Relaxed structures from a DFT study of these cases:
- an O vacancy with added H near the interface of amorphous Al2O3 on amorphous InGaZnO4
- an O vacancy near the interface of amorphous Al2O3 on amorphous InGaZnO4

They can include metastable forms and reference structures, such as a clean host or a free molecule. Learned potentials proposed many of the starting structures, and made any amorphous part.

A periodic cell (Al52Ga20HIn20O157Zn20, charge +2, net moment 1 μB), relaxed in r2SCAN:
270
Lattice="11 0 0 0 11 0 0 0 25.6374" pbc="T T T"
Ga 8.358 3.766 0.035
O 7.562 9.506 0.165
O 0.256 9.89 0.193
In 2.637 3.946 0.482
O 9.125 5.563 0.483
O 5.753 7.171 0.598
Zn 3.524 0.535 0.709
Zn 6.819 0.145 0.779
O 1.374 7.732 0.916
In 3.673 7.553 1.043
O 5.728 3.211 1.148
Ga 5.718 5.287 1.058
In 9.331 9.06 1.127
O 3.859 5.426 1.284
In 0.094 6.117 1.251
O 2.981 2.188 1.637
Zn 10.993 2.889 1.562
O 9.083 3.119 1.574
O 3.271 9.768 1.575
O 0.237 0.959 1.676
Zn 1.392 9.625 1.855
O 0.925 4.434 2.219
O 5.658 0.288 2.348
O 8.697 10.607 2.479
Ga 5.776 2.124 2.565
O 9.626 7.363 2.584
O 6.444 5.543 2.837
Ga 10.295 0.288 3.096
O 4.334 7.721 3.075
Zn 8.379 5.933 3.229
Ga 2.822 2.042 3.455
Zn 8.819 2.93 3.477
O 0.328 9.701 3.479
In 4.227 9.894 3.491
O 1.105 6.742 3.552
O 7.193 2.028 3.717
O 4.583 2.684 3.893
Zn 5.03 4.706 3.981
Ga 1.373 4.89 3.977
Ga 10.743 7.926 3.986
O 2.817 0.347 4.093
In 7.35 10.926 4.187
O 9.346 4.565 4.302
Zn 2.905 7.123 4.258
O 1.653 3.032 4.422
In 5.994 7.367 4.375
O 10.086 1.498 4.454
O 3.232 5.205 4.545
O 5.972 9.428 4.515
Zn 1.548 10.187 5.035
O 7.876 6.872 5.074
O 2.917 8.835 5.112
Ga 5.632 2.433 5.547
O 6.183 4.206 5.53
O 8.767 10.072 5.504
Zn 0.073 3.025 5.651
O 10.644 8.096 5.768
O 6.566 0.938 5.944
O 0.853 4.982 5.864
In 8.295 4.916 6.054
O 4.995 6.843 6.16
In 2.759 4.07 6.385
In 9.735 0.613 6.472
O 4.064 2.326 6.596
In 8.671 8.252 6.643
O 0.798 10.78 6.731
Zn 0.277 6.55 6.803
O 9.604 2.724 6.952
In 3.815 8.328 6.953
Zn 2.636 0.963 7.141
O 1.405 2.582 7.189
O 4.092 10.431 7.317
Zn 5.614 5.437 7.411
O 9.395 6.295 7.427
O 1.71 7.722 7.637
In 6.312 10.839 7.666
O 7.014 8.836 7.813
O 7.355 4.462 7.857
Ga 0.783 9.336 7.92
O 3.97 4.522 8.022
O 8.408 0.445 8.129
In 8.038 2.567 8.517
O 6.031 1.88 8.63
Ga 4.373 2.735 8.555
O 10.077 9.05 8.613
In 0.224 3.097 8.842
O 3.27 1.211 9.137
Zn 8.49 5.535 9.066
O 4.147 8.361 9.061
Ga 3.831 10.26 9.226
O 5.893 6.15 9.3
O 1.91 9.805 9.371
O 10.898 1.147 9.534
O 9.398 3.815 9.637
Zn 2.244 7.644 9.609
In 6.263 8.183 9.671
O 5.65 10.417 9.826
O 1.711 3.911 10.014
In 9.318 10.928 9.973
Ga 9.977 7.905 10.138
Zn 1.583 0.546 10.151
O 8.302 7.089 10.243
O 4.555 3.426 10.376
Ga 4.689 5.292 10.372
O 0.492 6.952 10.404
Zn 6.073 1.296 10.553
O 8.031 1.507 10.588
O 3.195 6.425 10.785
Ga 2.895 2.99 11.172
O 9.77 9.385 11.296
In 1.285 5.373 11.61
O 2.167 1.408 11.727
In 9.17 2.862 11.691
O 3.387 9.359 11.843
O 5.429 5.932 12.046
Zn 7.516 6.272 11.96
Ga 4.219 7.513 12.002
O 5.893 8.486 11.959
O 10.903 3.816 12.171
O 5.216 1.238 12.251
O 8.089 4.522 12.394
Zn 5.016 10.337 12.372
O 2.869 4.214 12.513
O 10.143 1.167 12.783
Ga 0.966 1.298 13.097
Ga 9.81 8.903 13.079
O 8.316 7.72 13.215
Ga 2.28 9.127 13.317
Zn 4.352 4.879 13.435
O 0.562 8.241 13.423
O 3.234 7.34 13.53
Ga 5.939 2.05 13.693
Ga 6.708 8.431 13.749
O 7.796 2.207 13.807
O 0.798 5.552 13.774
Al 0.015 4.013 13.915
O 1.494 10.748 13.924
O 6.278 10.186 14.046
O 5.869 3.85 14.062
Al 7.763 4.065 14.064
O 0.99 2.62 14.353
O 9.488 9.927 14.551
Al 0.726 6.984 14.693
In 9.318 1.059 14.776
O 9.492 3.913 14.848
O 7.471 5.564 15.051
O 3.12 9.24 15.098
O 5.739 7.593 15.203
Al 3.689 7.522 15.318
O 5.331 1.438 15.372
O 4.118 5.694 15.354
O 10.24 7.221 15.59
Al 6.215 10.925 15.644
Al 1.938 10.425 15.653
Al 5.826 5.644 15.813
O 3.066 3.393 15.855
O 2.004 6.818 15.892
Al 8.689 6.457 16.009
Al 9.817 8.958 16.001
Al 1.387 2.527 16.113
Al 2.493 5.045 16.119
O 7.854 0.294 16.213
O 2.221 0.99 16.296
O 8.2 8.204 16.329
O 10.527 1.895 16.433
Al 4.599 2.74 16.402
O 0.709 4.282 16.442
O 0.449 9.634 16.366
Al 9.84 3.596 16.683
O 5.74 4.078 16.802
O 5.566 9.748 16.772
Al 6.52 8.19 16.897
O 8.09 2.822 17.2
O 8.955 5.171 17.224
O 4.01 7.689 17.28
O 6.645 6.358 17.367
Al 7.3 4.333 17.606
Al 7.917 1.167 17.746
O 2.706 10.129 17.678
Al 4.21 9.344 17.803
O 4.274 1.881 17.899
O 2.612 5.216 17.91
Al 2.615 1.023 18.127
O 1.528 2.52 18.095
Al 0.941 9.57 18.072
Al 2.687 6.924 18.186
Al 1.117 4.303 18.482
O 6.499 0.533 18.623
O 10.288 3.495 18.561
O 1.334 7.95 18.642
O 10.154 9.078 18.585
O 9.329 0.836 18.747
Al 10.896 1.791 18.701
O 6.796 8.484 18.679
O 0.86 0.176 18.825
O 0.123 5.74 19.036
Al 7.211 6.768 19.11
O 7.503 4.7 19.34
Al 9.459 5 19.313
Al 10.626 7.438 19.305
Al 5.104 1.479 19.419
O 8.927 6.797 19.466
O 4.606 9.36 19.578
Al 6.433 9.964 19.721
Al 9.494 10.337 19.651
O 3.336 0.85 19.888
O 3.32 6.896 19.916
O 1.887 4.15 20.245
O 5.876 6.333 20.223
O 5.98 2.77 20.376
O 0.461 1.855 20.487
O 8.003 10.229 20.5
Al 4.921 7.774 20.643
Al 1.048 0.146 20.686
Al 6.151 4.59 20.718
Al 3.018 5.362 20.828
O 2.14 9.691 20.76
O 5.581 0.317 20.875
Al 3.817 10.444 20.946
O 9.774 4.629 21.078
O 0.089 7.596 21.064
O 10.492 10.385 21.058
Al 2.024 7.931 21.179
Al 1.424 2.913 21.425
O 6.272 8.722 21.366
O 4.4 4.51 21.514
Al 6.524 1.651 21.719
Al 0.243 5.495 21.845
O 1.924 6.225 21.905
O 3.736 8.244 21.922
Al 7.606 9.558 22.088
O 8.212 2.157 22.186
O 7.178 4.766 22.229
Al 8.74 3.89 22.305
O 2.806 2.361 22.43
O 1.107 0.378 22.518
O 0.682 3.913 22.647
Al 10.261 7.775 22.695
O 9.118 9.103 22.811
Al 10.626 10.364 22.845
O 3.918 10.865 22.775
Al 4.18 3.368 22.872
O 7.071 0.053 23.072
O 5.631 2.362 23.091
O 10.362 6.162 23.22
Al 2.542 0.826 23.324
O 0.536 8.826 23.415
O 5.066 6.349 23.493
Al 4.278 7.867 23.541
Al 6.663 5.745 23.658
Al 8.388 1.266 23.758
Al 5.383 10.767 23.774
O 9.321 3.711 24.008
O 9.941 0.491 24.114
O 5.516 9.047 24.13
O 7.693 7.037 24.214
Al 0.094 4.009 24.287
O 4.062 3.448 24.633
O 3.011 8.193 24.691
O 2.112 0.489 24.968
Al 5.715 2.641 25.013
O 6.684 4.541 25.047
Al 1.337 8.65 24.976
O 7.515 1.942 25.147
Al 6.703 8.135 25.12
O 5.186 0.777 25.224
O 0.466 2.561 25.264
O 1.075 5.102 25.264
H 8.813 6.174 25.404
Al 0.371 0.755 25.464

A periodic cell (Al52Ga20HIn20O157Zn20, charge +3), relaxed in r2SCAN:
270
Lattice="11 0 0 0 11 0 0 0 25.6374" pbc="T T T"
Al 0.482 0.849 0.064
Zn 1.615 9.271 0.143
Ga 8.396 3.687 0.152
O 0.309 7.598 0.22
O 10.926 10.176 0.252
O 7.648 9.236 0.47
In 2.674 3.809 0.553
Zn 3.66 0.321 0.744
O 5.788 7.04 0.698
Ga 5.737 5.124 1.13
O 9.074 5.234 1.09
In 9.592 8.95 1.145
O 5.827 3.125 1.176
In 3.789 7.402 1.155
O 3.154 9.399 1.346
O 3.853 5.329 1.395
O 9.073 2.586 1.496
In 10.955 6.011 1.493
O 3.146 2.05 1.611
Zn 10.897 2.913 1.752
O 0.527 1.097 1.878
Zn 6.94 10.171 1.992
O 5.257 0.139 2.073
O 1.077 4.35 2.123
Ga 5.646 1.91 2.484
O 9.63 7.408 2.622
O 8.835 10.405 2.637
O 6.405 5.488 2.907
Zn 8.404 5.648 2.921
Ga 10.49 0.191 3.073
O 4.4 7.661 3.164
Ga 2.791 1.878 3.397
Zn 8.688 2.697 3.396
O 1.139 6.644 3.413
O 0.392 9.617 3.491
In 4.201 9.768 3.462
O 7.06 1.717 3.651
O 4.559 2.566 3.87
O 6.365 9.448 3.888
Zn 5.04 4.588 4.039
Ga 1.407 4.764 3.953
Ga 10.822 7.915 3.976
O 2.902 0.231 4.141
O 9.244 4.362 4.184
O 1.592 2.873 4.322
Zn 2.959 7.009 4.34
In 6.188 7.349 4.299
O 9.909 1.347 4.402
O 3.218 5.091 4.554
In 7.831 10.955 4.589
Zn 1.577 10.026 4.966
O 8 6.848 5.108
O 3.03 8.729 5.163
Ga 5.643 2.243 5.487
O 6.213 4.02 5.515
Zn 10.992 2.655 5.563
O 0.797 4.786 5.772
O 10.807 7.942 5.769
In 8.299 4.881 5.949
O 9.011 10.039 5.966
O 6.629 0.826 6.077
O 5.13 6.747 6.059
In 2.706 3.862 6.32
O 4.063 2.157 6.533
In 8.809 8.101 6.75
Zn 0.362 6.355 6.765
O 1.032 10.584 6.76
In 3.979 8.169 6.999
Zn 2.737 0.742 7.074
O 1.396 2.392 7.118
O 9.674 2.449 7.096
In 10.008 0.32 7.256
Zn 5.633 5.277 7.351
O 9.493 6.128 7.397
O 4.236 10.256 7.383
O 1.889 7.45 7.603
O 7.426 4.404 7.786
O 7.018 8.711 7.794
Ga 0.947 9.045 7.81
In 6.379 10.755 7.843
O 3.948 4.398 7.912
O 10.21 8.847 8.431
In 8.007 2.525 8.533
Ga 4.319 2.631 8.486
O 8.339 0.321 8.562
O 5.995 1.849 8.62
In 0.219 3.021 8.746
Zn 8.536 5.483 9.025
O 3.27 1.085 9.067
O 4.233 8.212 9.126
O 10.857 0.947 9.281
O 5.905 5.997 9.261
O 1.959 9.622 9.33
Ga 3.863 10.104 9.296
O 9.456 3.804 9.633
Zn 2.26 7.488 9.606
In 6.333 8.039 9.648
Zn 1.575 0.43 9.96
O 1.647 3.858 9.981
O 5.632 10.384 9.967
Ga 9.995 7.92 10.057
O 8.32 7.058 10.198
O 4.491 3.349 10.344
Ga 4.699 5.216 10.376
O 0.462 6.891 10.363
In 9.267 0.233 10.521
Zn 5.928 1.455 10.562
O 7.858 1.81 10.687
O 3.179 6.307 10.809
Ga 2.835 2.956 11.155
O 9.73 9.352 11.237
O 2.066 1.352 11.553
In 1.201 5.293 11.575
In 9.131 3.096 11.691
O 3.444 9.334 11.744
O 5.406 5.877 12.038
Zn 7.498 6.399 11.99
Ga 4.23 7.47 11.967
O 5.945 8.401 11.996
Zn 5.13 10.302 12.187
O 5.144 1.222 12.277
O 10.991 3.607 12.299
O 10.044 1.027 12.393
O 8.115 4.692 12.473
O 2.793 4.117 12.567
Ga 0.836 1.281 12.88
Ga 9.827 8.951 13.033
Ga 2.328 9.181 13.23
O 8.334 7.792 13.273
O 0.586 8.326 13.322
Zn 4.317 4.832 13.438
O 3.247 7.402 13.496
O 0.556 5.629 13.578
Ga 5.958 2.013 13.67
O 7.822 2.236 13.739
Ga 6.707 8.489 13.798
O 1.498 10.796 13.788
O 5.852 3.816 14.05
Al 0.029 4.018 14.078
Al 7.702 4.114 14.086
O 6.335 10.252 14.057
O 0.586 2.289 14.391
Al 0.698 7.031 14.536
O 9.54 10.084 14.461
In 9.383 1.215 14.754
O 9.392 3.869 14.868
O 7.417 5.647 15.041
O 3.068 9.299 15.079
O 4.109 5.743 15.349
Al 3.624 7.571 15.296
O 5.736 7.673 15.255
O 5.381 1.494 15.39
O 10.238 7.348 15.461
Al 1.869 10.506 15.525
O 1.959 6.821 15.716
Al 6.277 10.995 15.66
O 3.049 3.429 15.778
O 0.674 4.301 15.915
Al 5.802 5.789 15.855
Al 8.701 6.571 15.889
Al 9.826 9.073 15.888
Al 1.358 2.555 16.071
Al 2.418 5.087 16.055
O 7.924 0.423 16.222
O 2.188 1.024 16.273
Al 4.631 2.844 16.345
O 8.223 8.317 16.29
O 0.413 9.762 16.355
O 10.523 2.023 16.653
Al 9.817 3.739 16.69
O 5.755 4.194 16.815
O 5.592 9.829 16.798
Al 6.568 8.295 16.923
O 8.984 5.327 17.128
O 8.122 2.977 17.293
O 3.943 7.753 17.254
O 6.653 6.472 17.421
Al 7.331 4.513 17.614
Al 7.967 1.298 17.763
O 4.278 1.979 17.85
Al 4.2 9.407 17.784
O 2.716 10.219 17.752
O 2.361 5.302 17.854
O 1.577 2.684 18.032
Al 2.628 1.119 18.076
Al 0.952 9.662 18.057
Al 2.717 6.962 18.261
O 1.287 7.947 18.479
O 6.53 0.667 18.613
Al 10.898 1.936 18.578
O 10.409 3.779 18.562
O 6.88 8.616 18.701
O 10.244 9.249 18.742
O 0.872 0.324 18.773
O 9.333 1.013 18.848
Al 1.25 4.305 18.856
Al 7.307 6.909 19.132
Al 5.131 1.657 19.366
O 7.581 4.866 19.369
O 9.069 6.884 19.387
Al 10.731 7.576 19.357
Al 9.491 5.096 19.507
O 4.631 9.487 19.573
O 0.302 5.761 19.719
Al 6.465 10.111 19.705
Al 9.573 10.527 19.757
O 3.31 1.034 19.893
O 3.509 6.873 19.861
O 5.973 2.984 20.319
O 6.042 6.542 20.34
O 0.552 2.096 20.377
O 2.18 4.159 20.407
O 8.046 10.299 20.53
Al 1.175 0.386 20.574
Al 4.894 7.897 20.669
O 5.611 0.525 20.846
Al 6.202 4.782 20.763
O 2.199 9.883 20.785
Al 3.877 10.638 20.905
Al 3.099 5.556 20.97
O 0.154 7.909 21.044
O 10.582 10.671 21.175
O 9.651 4.792 21.282
O 6.151 8.942 21.435
Al 1.569 2.885 21.557
O 4.514 4.749 21.619
Al 6.484 1.896 21.671
Al 0.286 5.585 21.694
Al 1.884 8.346 21.654
O 1.939 6.409 22.016
O 3.696 8.239 22.038
Al 7.584 9.633 22.074
O 8.195 2.194 22.194
O 7.185 4.827 22.326
O 1.374 0.853 22.4
Al 8.711 3.902 22.452
O 2.973 2.586 22.64
O 0.692 4.007 22.603
Al 10.395 8.113 22.597
O 3.983 10.881 22.727
O 8.854 8.765 22.838
Al 0.037 10.798 22.875
Al 4.303 3.642 22.995
O 5.686 2.562 23.076
O 0.77 9.129 23.145
O 7.089 10.963 23.206
O 10.769 6.541 23.269
Al 2.798 0.983 23.445
H 8.187 7.672 23.624
Al 8.35 1.217 23.745
O 5.062 6.323 23.657
Al 4.177 7.772 23.657
Al 6.639 5.694 23.776
Al 5.39 10.708 23.813
O 10.014 0.692 23.975
O 9.42 3.914 24.103
O 7.613 7.113 24.233
Al 0.187 3.9 24.268
O 5.32 9.01 24.386
Al 1.118 6.779 24.463
O 2.725 7.613 24.715
O 4.194 3.636 24.751
O 2.096 0.369 24.961
O 4.942 0.911 24.992
O 7.527 2.105 24.984
Al 5.751 2.58 25.017
O 1.179 5.136 25.117
O 6.779 4.631 25.184
Al 6.609 8.128 25.296
O 0.679 2.618 25.357

A periodic cell (Al52Ga20HIn20O157Zn20, charge +3), relaxed in r2SCAN:
270
Lattice="11 0 0 0 11 0 0 0 25.6374" pbc="T T T"
Ga 8.397 3.802 0.079
O 10.883 10.263 0.212
O 7.646 9.294 0.438
In 2.677 3.912 0.528
O 0.518 7.819 0.531
O 5.855 7.118 0.623
Zn 3.633 0.45 0.758
O 9.15 5.393 0.943
O 5.81 3.213 1.142
Ga 5.763 5.221 1.062
In 3.866 7.522 1.122
In 9.546 9.02 1.139
Zn 1.383 9.564 1.176
O 3.895 5.411 1.365
O 9.051 2.762 1.48
In 0.033 6.072 1.493
O 3.211 9.544 1.535
O 3.144 2.17 1.644
Zn 10.902 3.01 1.663
O 0.47 1.173 1.771
Zn 6.896 10.216 1.944
O 5.276 0.243 2.135
O 1.109 4.402 2.131
Ga 5.682 2.014 2.472
O 9.602 7.473 2.619
O 8.813 10.486 2.623
Zn 8.433 5.708 2.791
O 6.449 5.562 2.859
Ga 10.456 0.304 3.003
O 4.446 7.72 3.15
O 0.442 9.672 3.295
Ga 2.836 1.968 3.424
Zn 8.712 2.807 3.388
O 1.137 6.698 3.428
In 4.238 9.858 3.517
O 7.082 1.842 3.673
O 4.593 2.653 3.872
Ga 10.814 7.972 3.938
O 6.389 9.516 3.892
Zn 5.056 4.674 3.982
Ga 1.413 4.814 3.965
O 9.27 4.492 4.124
O 2.891 0.317 4.187
O 1.607 2.934 4.342
Zn 2.987 7.064 4.287
In 6.225 7.406 4.269
O 9.928 1.424 4.365
O 3.233 5.15 4.542
In 7.833 0.038 4.569
Zn 1.551 10.068 4.917
O 8.018 6.958 5.131
O 3.018 8.784 5.128
Ga 5.697 2.341 5.467
O 6.23 4.132 5.487
Zn 0.041 2.663 5.573
O 10.846 8.066 5.726
O 0.822 4.851 5.786
In 8.321 4.984 5.898
O 9.021 10.114 5.945
O 5.154 6.807 6.032
O 6.673 0.92 6.085
In 2.738 3.939 6.327
O 4.111 2.235 6.522
Zn 0.381 6.445 6.721
In 8.822 8.182 6.744
O 1.046 10.633 6.725
Zn 2.775 0.8 7.007
In 3.986 8.212 6.96
O 1.443 2.441 7.114
O 9.723 2.46 7.094
In 10.026 0.34 7.279
Zn 5.667 5.325 7.315
O 4.267 10.305 7.327
O 9.524 6.211 7.367
O 1.904 7.502 7.581
O 7.477 4.442 7.739
O 7.044 8.771 7.808
Ga 0.976 9.101 7.787
In 6.407 10.807 7.83
O 3.984 4.454 7.929
O 10.242 8.901 8.426
In 8.035 2.561 8.509
Ga 4.346 2.667 8.474
O 8.362 0.354 8.579
O 6.027 1.891 8.626
In 0.247 3.047 8.738
O 3.286 1.117 9.031
Zn 8.568 5.527 8.981
O 4.246 8.258 9.084
O 5.934 6.027 9.237
Ga 3.885 10.157 9.229
O 10.873 0.979 9.307
O 1.989 9.664 9.304
O 9.473 3.84 9.605
Zn 2.284 7.533 9.592
In 6.337 8.07 9.64
Zn 1.602 0.46 9.948
O 1.669 3.871 9.981
Ga 10.022 7.947 10.047
O 5.625 10.426 9.955
O 8.349 7.079 10.18
O 4.504 3.359 10.335
Ga 4.707 5.229 10.324
O 0.494 6.927 10.375
In 9.289 0.252 10.549
Zn 5.95 1.48 10.568
O 7.887 1.829 10.696
O 3.197 6.324 10.774
Ga 2.848 2.955 11.151
O 9.764 9.366 11.253
O 2.085 1.345 11.561
In 1.232 5.313 11.584
In 9.162 3.129 11.656
O 3.42 9.299 11.774
Zn 7.503 6.37 11.947
O 5.426 5.874 12.001
Ga 4.233 7.461 11.959
O 5.938 8.405 11.951
Zn 5.092 10.302 12.172
O 5.132 1.225 12.268
O 0 3.637 12.273
O 10.056 1.032 12.47
O 2.817 4.13 12.544
O 8.122 4.677 12.479
Ga 0.875 1.233 12.908
Ga 9.822 8.898 13.04
O 8.319 7.759 13.239
Ga 2.312 9.11 13.253
Zn 4.337 4.843 13.401
O 0.566 8.254 13.37
O 3.261 7.336 13.498
O 0.639 5.572 13.637
Ga 5.918 2.011 13.68
O 7.778 2.192 13.761
Ga 6.692 8.447 13.762
O 1.47 10.728 13.812
O 5.857 3.821 14.038
O 6.294 10.202 14.033
Al 0.071 3.967 14.066
Al 7.724 4.06 14.078
O 0.781 2.337 14.349
O 9.538 9.999 14.491
Al 0.682 6.973 14.6
In 9.316 1.122 14.733
O 9.43 3.772 14.837
O 7.457 5.553 15.087
O 3.056 9.234 15.08
O 5.739 7.603 15.22
O 4.1 5.686 15.347
Al 3.63 7.516 15.305
O 5.343 1.441 15.384
O 10.218 7.248 15.532
Al 1.853 10.426 15.545
Al 6.222 10.926 15.639
O 3.044 3.364 15.817
Al 5.801 5.691 15.821
O 1.961 6.78 15.762
Al 9.818 8.992 15.923
O 0.667 4.23 16.011
Al 8.678 6.49 16.004
Al 1.387 2.471 16.065
Al 2.435 5.034 16.055
O 7.872 0.315 16.209
O 2.202 0.93 16.305
O 8.212 8.251 16.326
Al 4.596 2.746 16.386
O 0.424 9.655 16.395
O 10.535 1.881 16.567
Al 9.829 3.59 16.652
O 5.721 4.099 16.798
O 5.56 9.763 16.788
Al 6.537 8.23 16.904
O 8.102 2.837 17.235
O 8.985 5.166 17.178
O 3.949 7.698 17.262
O 6.64 6.394 17.373
Al 7.292 4.353 17.576
Al 7.933 1.172 17.754
O 2.419 5.243 17.85
O 2.727 10.121 17.803
O 4.273 1.87 17.889
Al 4.226 9.33 17.852
Al 2.622 1.005 18.12
O 1.565 2.57 18.054
Al 0.965 9.569 18.104
Al 2.722 6.915 18.277
O 10.382 3.589 18.529
Al 10.905 1.807 18.603
O 1.288 7.887 18.633
O 6.53 0.545 18.658
Al 1.202 4.245 18.702
O 6.808 8.525 18.703
O 10.21 9.141 18.723
O 0.883 0.224 18.833
O 9.328 0.897 18.808
Al 7.225 6.804 19.089
O 8.968 6.779 19.207
O 7.501 4.723 19.31
Al 9.399 4.99 19.292
Al 10.61 7.478 19.342
Al 5.125 1.523 19.404
O 0.205 5.69 19.432
O 4.639 9.389 19.653
Al 9.536 10.417 19.722
O 3.586 6.803 19.839
Al 6.473 9.992 19.792
O 3.309 0.906 19.933
O 5.957 2.854 20.338
O 2.032 4.179 20.332
O 6.047 6.42 20.356
O 0.539 1.96 20.486
O 8.061 10.211 20.586
Al 1.158 0.249 20.681
Al 4.961 7.796 20.723
Al 6.176 4.656 20.754
O 5.606 0.399 20.893
Al 3.086 5.494 20.892
O 2.187 9.728 20.851
Al 3.87 10.53 20.967
O 9.642 4.676 21.095
O 10.581 10.5 21.096
O 10.619 7.391 21.168
Al 0.238 5.572 21.313
Al 1.467 2.978 21.525
O 6.272 8.82 21.473
O 4.428 4.601 21.567
Al 6.479 1.78 21.699
O 1.834 6.403 21.777
Al 2.02 8.223 21.788
O 3.784 8.155 22.082
O 8.19 2.152 22.189
Al 7.658 9.588 22.198
O 7.19 4.749 22.272
Al 8.73 3.868 22.356
O 0.659 4.181 22.546
O 1.202 0.463 22.553
O 2.798 2.469 22.59
Al 10.268 7.997 22.736
O 3.938 10.854 22.79
Al 4.209 3.492 22.942
Al 10.613 10.729 22.85
O 9.276 9.394 22.98
O 5.612 2.447 23.061
O 0.935 8.5 23.223
O 7.072 10.989 23.217
Al 2.629 0.871 23.438
O 5.13 6.273 23.529
Al 6.75 5.779 23.677
Al 4.305 7.734 23.709
Al 8.29 1.278 23.79
O 10.369 6.661 23.86
Al 5.373 10.725 23.861
O 9.98 0.867 24.047
O 9.413 4.015 24.018
O 7.706 7.233 23.98
Al 0.189 4.157 24.241
H 9.528 6.494 24.331
O 5.405 9.019 24.356
Al 1.191 7.2 24.624
O 4.137 3.587 24.692
O 2.936 7.594 24.814
O 7.499 2.211 24.983
Al 5.71 2.587 25.019
O 2.109 0.577 25.065
O 5.047 0.884 25.103
O 6.818 4.743 25.143
O 1.185 5.396 25.107
Al 6.761 8.114 25.159
O 0.647 2.819 25.309
Al 0.407 0.974 25.553
